Relaxed structures: BaLa on amorphous HfSiO4

The learned potential PET-MAD made the oxide and the electrode by melting and quenching. DFT then relaxed the atoms toward forces of 0.1 eV/Å.

A periodic stack of oxide and electrode (Ba12Hf19La12O76Si19), relaxed in r2SCAN:
138
Lattice="10.5 0 0 0 10.5 0 0 0 25.2293" pbc="T T T"
O 3.868 9.993 0.051
O 1.857 3.123 0.213
Si 8.797 9.003 0.276
O 8.482 0.116 0.471
O 5.527 7.756 0.616
Hf 7.658 4.314 0.748
O 1.181 0.365 0.928
O 4.191 1.911 0.956
Hf 0.345 4.579 1.096
O 2.664 8.079 1.323
O 7.162 2.34 1.589
O 8.599 8.134 1.613
Si 7.592 0.756 1.662
Hf 2.153 1.823 1.754
Hf 4.735 9.094 1.815
O 6.202 10.473 1.898
O 5.802 4.618 1.988
O 8.963 5.175 2.059
O 0.465 2.937 2.396
O 0.692 6.493 2.399
Hf 5.212 2.759 2.636
O 3.342 10.448 2.632
Si 2.08 7.333 2.656
O 8.606 0.612 2.981
O 3.255 3.223 2.975
Hf 9.118 6.878 3.124
O 3.294 6.423 3.214
O 5.36 8.175 3.487
Hf 5.255 5.971 3.592
O 1.678 8.635 3.657
O 7.243 6.523 3.828
O 1.569 1.019 3.933
Si 2.427 10.081 3.913
Hf 10.145 2.22 4.127
O 4.769 1.669 4.276
O 8.743 8.667 4.289
O 8.389 3.075 4.362
O 5.851 4.045 4.435
Si 8.518 10.267 4.402
Hf 2.888 2.733 4.97
O 9.768 5.949 4.967
O 7.019 10.262 5.022
Hf 6.74 8.12 5.187
O 9.582 0.6 5.284
O 0.834 3.26 5.282
Si 7.132 3.467 5.298
O 3.282 9.93 5.284
O 3.062 4.543 5.64
O 5.132 6.659 5.563
Hf 5.215 0.654 6.055
Hf 1.228 5.264 6.139
Hf 3.667 8.058 6.202
O 6.631 2.26 6.261
O 7.651 4.663 6.286
Si 8.798 5.843 6.287
O 1.98 7.049 6.534
O 5.497 9.075 6.507
O 3.684 1.962 6.617
O 7.953 7.203 6.589
O 9.91 5.496 7.432
Ba 4.876 4.47 7.586
Ba 8.547 1.093 7.937
La 2.785 0.835 8.548
La 1.976 7.338 9.049
La 4.968 9.282 9.047
Ba 8.314 7.208 9.322
La 0.465 4.195 9.419
La 7.959 3.352 11.287
La 0.179 0.587 11.443
La 4.604 6.332 11.536
Ba 3.584 2.599 12.142
La 2.763 8.994 12.252
Ba 7.018 10.069 12.418
Ba 10.413 6.55 12.672
La 9.621 2.321 14.023
La 6.902 4.909 13.982
La 5.065 7.686 14.381
La 2.04 0.07 15.041
Ba 2.367 4.86 15.506
Ba 5.768 1.191 16.109
Ba 9.007 8.353 16.34
Ba 5.857 5.145 17.875
O 3.254 5.118 17.957
O 0.611 5.12 18.204
Ba 3.677 8.811 18.521
Ba 0.72 1.629 18.73
O 8.68 6.375 18.716
O 8.335 9.434 18.721
O 6.134 0.508 18.901
O 9.008 3.72 18.965
Si 2.077 5.154 19.005
Si 9.722 5.184 19.069
Si 7.546 0.081 19.559
O 6.469 3.211 19.571
O 8.48 1.395 19.829
Hf 4.797 1.77 19.754
O 2.145 6.543 19.84
Hf 7.772 7.818 19.887
Si 7.973 2.96 20.007
O 1.967 3.869 20.029
O 10.198 5.305 20.602
O 6.07 7.011 20.605
O 7.322 9.707 20.948
O 2.706 8.643 21.09
O 1.867 1.618 21.288
O 4.05 3.133 21.335
O 9.165 7.602 21.266
Si 2.393 3.133 21.441
Si 2.398 7.094 21.358
O 8.309 3.452 21.515
O 6.158 1.582 21.792
Si 10.008 6.347 21.824
O 3.776 6.31 21.861
Hf 3.049 10.479 21.944
Si 5.405 6.4 21.951
O 6.203 4.93 22.136
O 1.044 6.766 22.243
O 4.814 9.699 22.609
Si 7.776 4.46 22.666
O 1.86 3.881 22.769
O 8.944 5.579 22.844
Hf 6.508 10.386 22.752
Hf 5.251 2.956 23.069
O 5.813 7.24 23.249
O 1.83 9.822 23.331
O 3.686 1.539 23.523
O 7.153 3.601 23.915
O 4.032 4.176 24.137
Si 2.411 4.205 24.299
O 5.955 1.141 24.377
O 7.571 8.661 24.383
Si 6.541 7.361 24.686
Si 4.403 0.939 24.873
O 10.249 8.71 24.919
O 1.6 5.456 24.95
O 7.327 6.031 25.063
Hf 1.636 9.296 25.15
O 9.456 3.872 25.224
